Relaxed surfaces of Li13Nb16O32 (P-3m1)

Miller indices refer to the conventional cell with roughly a = 5.8 Å, c = 20.9 Å. A slab's termination, or an adsorbate's site, needn't be the most stable one. Unless it was free, the lattice is the bulk crystal's, which may come from another functional.

A (10-12) slab (65 Li, 80 Nb and 160 O atoms), relaxed in r2SCAN with the first 91 atoms held:
305
Lattice="5.8426 0 0 0 23.1967 0 0 0 39.3879" pbc="T T F"
O 1.46 7.972 16.461
O 4.382 7.972 16.461
O 1.416 19.702 16.496
O 4.426 19.702 16.496
Nb 0 3.37 17.041
Nb 2.921 3.369 17.04
Nb 2.921 14.948 17.019
Nb 0 14.988 17.051
O 1.459 1.822 17.229
O 4.383 1.822 17.229
O 1.454 13.401 17.214
O 4.388 13.401 17.214
Li 0 0.273 17.414
Li 2.921 0.263 17.42
Li 1.461 6.08 17.417
Li 4.382 6.08 17.417
Li 0 11.896 17.415
Li 2.921 11.887 17.421
O 1.462 10.337 17.606
O 4.381 10.337 17.606
O 1.467 21.956 17.621
O 4.375 21.956 17.621
Nb 0 8.791 17.795
Nb 2.921 8.79 17.794
Nb 0 20.408 17.816
Nb 2.921 20.368 17.784
O 1.505 15.654 18.339
O 4.337 15.654 18.339
O 1.461 4.187 18.374
O 4.382 4.187 18.374
O 0 6.869 18.737
O 2.921 6.869 18.737
O 0 18.638 18.82
O 2.921 18.565 18.842
Nb 1.46 2.266 19.317
Nb 4.382 2.266 19.317
Nb 1.451 13.837 19.31
Nb 4.392 13.837 19.31
O 0 0.72 19.503
O 2.921 0.719 19.504
O 0 12.272 19.482
O 2.921 12.292 19.5
Li 0 4.976 19.694
Li 2.921 4.976 19.694
Li 1.469 10.786 19.705
Li 4.374 10.786 19.705
Li 2.921 16.575 19.694
Li 1.469 22.363 19.683
Li 4.374 22.363 19.683
O 0 9.233 19.885
O 2.921 9.234 19.884
O 0 20.877 19.906
O 2.921 20.857 19.888
Nb 1.46 7.686 20.071
Nb 4.382 7.686 20.071
Nb 1.451 19.312 20.078
Nb 4.392 19.312 20.078
O 2.921 14.584 20.546
O 0 14.511 20.568
O 0 3.083 20.651
O 2.921 3.084 20.651
O 1.461 5.765 21.014
O 4.382 5.765 21.014
O 1.505 17.495 21.049
O 4.337 17.495 21.049
Nb 0 1.161 21.593
Nb 2.921 1.163 21.594
Nb 0 12.741 21.572
Nb 2.921 12.781 21.604
O 1.467 11.193 21.767
O 4.375 11.193 21.767
O 1.462 22.812 21.782
O 4.381 22.812 21.782
Li 1.461 3.872 21.97
Li 4.382 3.872 21.97
Li 0 9.679 21.974
Li 2.921 9.689 21.968
Li 0 21.253 21.972
Li 2.921 21.263 21.967
O 1.459 8.13 22.159
O 4.383 8.13 22.159
O 1.454 19.749 22.174
O 4.388 19.749 22.174
Nb 0 6.582 22.347
Nb 2.921 6.584 22.348
Nb 0 18.161 22.337
Nb 2.921 18.201 22.369
O 1.46 1.98 22.927
O 4.382 1.98 22.927
O 1.416 13.447 22.892
O 4.426 13.447 22.892
O 1.469 0.99 7.48
O 4.374 0.99 7.48
Nb 0 7.676 8.013
Nb 2.921 7.676 8.013
O 1.46 6.183 8.161
O 4.382 6.183 8.161
Li 0 4.555 8.454
Li 2.921 4.552 8.45
Nb 0 1.653 8.55
Nb 2.921 1.652 8.577
O 1.462 3.186 8.623
O 4.38 3.186 8.623
Li 1.461 10.481 8.791
Li 4.382 10.481 8.791
O 1.461 8.605 9.256
O 4.382 8.605 9.256
O 2.921 19.393 9.605
O 0 23.111 9.645
O 0 11.243 9.739
O 2.921 11.242 9.739
O 2.921 23.047 9.661
Nb 1.461 6.672 10.253
Nb 4.382 6.672 10.253
Nb 1.458 18.272 10.324
Nb 4.385 18.272 10.324
O 0 5.151 10.447
O 2.921 5.151 10.447
O 0 16.727 10.365
O 2.921 16.791 10.399
Li 2.921 21.259 10.45
Li 1.459 3.537 10.578
Li 4.384 3.537 10.578
Li 0 9.387 10.725
Li 2.921 9.388 10.726
Li 1.44 15.091 10.735
Li 4.403 15.091 10.735
O 0 2.103 10.774
O 2.921 2.092 10.762
O 0 13.622 10.882
O 2.921 13.625 10.877
Nb 1.447 0.566 10.952
Nb 4.396 0.566 10.952
Nb 1.461 12.134 10.991
Nb 4.382 12.134 10.991
O 0 19.048 11.422
O 0 7.507 11.572
O 2.921 7.507 11.572
O 1.461 10.21 11.924
O 4.382 10.21 11.924
O 1.51 21.905 11.858
O 4.333 21.905 11.858
Nb 0 5.576 12.522
Nb 2.921 5.577 12.522
Nb 0 17.156 12.513
O 1.465 15.613 12.65
O 4.377 15.613 12.65
Nb 2.921 17.18 12.55
O 1.462 4.036 12.692
O 4.381 4.036 12.692
Li 0 2.459 12.875
Li 2.921 2.47 12.866
Li 1.461 8.264 12.949
Li 4.382 8.264 12.949
Li 0 14.078 12.901
Li 2.921 14.085 12.892
O 1.451 0.971 13.038
O 4.391 0.971 13.038
O 1.459 12.536 13.059
O 4.383 12.536 13.059
Nb 0 22.571 13.195
Nb 2.921 22.619 13.22
Nb 0 11.001 13.264
Nb 2.921 11.002 13.265
O 1.461 6.398 13.845
O 4.382 6.398 13.845
O 1.445 17.888 13.788
O 4.398 17.888 13.788
O 0 9.075 14.186
O 2.921 9.075 14.186
O 2.921 20.838 14.229
O 0 20.765 14.26
Nb 1.461 4.47 14.779
Nb 4.382 4.47 14.779
Nb 1.463 16.038 14.764
Nb 4.379 16.038 14.764
O 0 14.489 14.942
O 2.921 14.466 14.923
O 0 2.923 14.952
O 2.921 2.924 14.95
Li 1.452 1.355 15.129
Li 4.391 1.355 15.129
Li 0 7.172 15.186
Li 2.921 7.172 15.185
Li 1.455 13.004 15.196
Li 4.388 13.004 15.196
Li 0 18.761 15.248
O 0 11.446 15.342
O 2.921 11.445 15.343
O 0 23.064 15.305
O 2.921 23.084 15.321
Nb 1.461 9.894 15.528
Nb 4.382 9.894 15.528
Nb 1.472 21.518 15.5
Nb 4.371 21.518 15.5
O 2.921 16.724 16.024
O 0 16.797 16
O 0 5.293 16.106
O 2.921 5.293 16.107
O 0 4.661 23.277
O 2.921 4.662 23.277
O 0 16.348 23.379
O 2.921 16.421 23.355
Nb 1.461 0.056 23.864
Nb 4.382 0.056 23.864
Nb 1.472 11.631 23.888
Nb 4.371 11.631 23.888
O 0 21.706 24.048
O 2.921 21.707 24.047
O 0 10.085 24.083
O 2.921 10.065 24.067
Li 0 14.386 24.13
Li 0 2.763 24.231
Li 2.921 2.763 24.232
Li 1.455 20.147 24.221
Li 4.387 20.147 24.221
Li 1.452 8.592 24.258
Li 4.391 8.592 24.258
O 0 7.032 24.432
O 2.921 7.031 24.434
O 0 18.647 24.446
O 2.921 18.671 24.464
Nb 1.461 5.484 24.604
Nb 4.382 5.484 24.604
Nb 1.464 17.1 24.619
Nb 4.379 17.1 24.619
O 0 12.381 25.129
O 0 0.86 25.205
O 2.921 0.86 25.205
O 2.921 12.309 25.161
O 1.461 3.56 25.539
O 4.382 3.56 25.539
O 1.442 15.242 25.582
O 4.401 15.242 25.582
Nb 0 22.131 26.133
Nb 2.921 22.129 26.133
Nb 2.921 10.526 26.168
Nb 0 10.575 26.193
O 1.451 8.98 26.349
O 4.392 8.98 26.349
O 1.459 20.598 26.324
O 4.383 20.598 26.324
Li 1.461 1.615 26.531
Li 4.382 1.615 26.531
Li 0 7.486 26.506
Li 2.921 7.474 26.515
Li 0 19.083 26.502
Li 2.921 19.075 26.51
O 1.462 5.923 26.69
O 4.381 5.923 26.69
O 1.465 17.502 26.733
O 4.378 17.502 26.733
Nb 2.921 15.942 26.826
Nb 0 4.381 26.857
Nb 2.921 4.38 26.857
Nb 0 15.968 26.86
O 1.51 11.239 27.531
O 4.333 11.239 27.531
O 1.461 22.91 27.463
O 4.382 22.91 27.463
O 0 2.471 27.812
O 2.921 2.471 27.812
O 0 14.058 27.96
Nb 1.447 9.379 28.434
Nb 4.396 9.379 28.434
Nb 1.461 20.977 28.446
Nb 4.381 20.977 28.446
O 0 19.478 28.489
O 2.921 19.475 28.493
O 0 7.843 28.613
O 2.921 7.854 28.625
Li 1.443 18.059 28.653
Li 4.4 18.059 28.653
Li 1.459 6.41 28.803
Li 4.384 6.41 28.803
Li 0 0.385 28.933
Li 2.921 0.385 28.933
O 0 4.801 28.939
O 2.921 4.801 28.938
Li 2.921 11.87 28.94
Nb 1.463 14.839 29.04
Nb 4.379 14.839 29.04
O 2.921 16.314 28.974
O 0 16.366 29.018
Nb 1.461 3.282 29.12
Nb 4.382 3.282 29.12
O 0 21.775 29.539
O 2.921 21.775 29.539
O 0 10.03 29.742
O 2.921 10.092 29.727
O 2.921 13.721 29.769
O 1.461 1.389 30.104
O 4.382 1.389 30.104
O 1.462 6.755 30.764
O 4.38 6.755 30.764
Nb 0 8.29 30.836
Nb 2.921 8.29 30.809
Li 0 5.391 30.93
Li 2.921 5.394 30.934
O 1.46 3.736 31.226
O 4.382 3.736 31.226
Nb 0 2.245 31.327
Nb 2.921 2.245 31.327
O 1.469 8.952 31.906
O 4.374 8.952 31.906
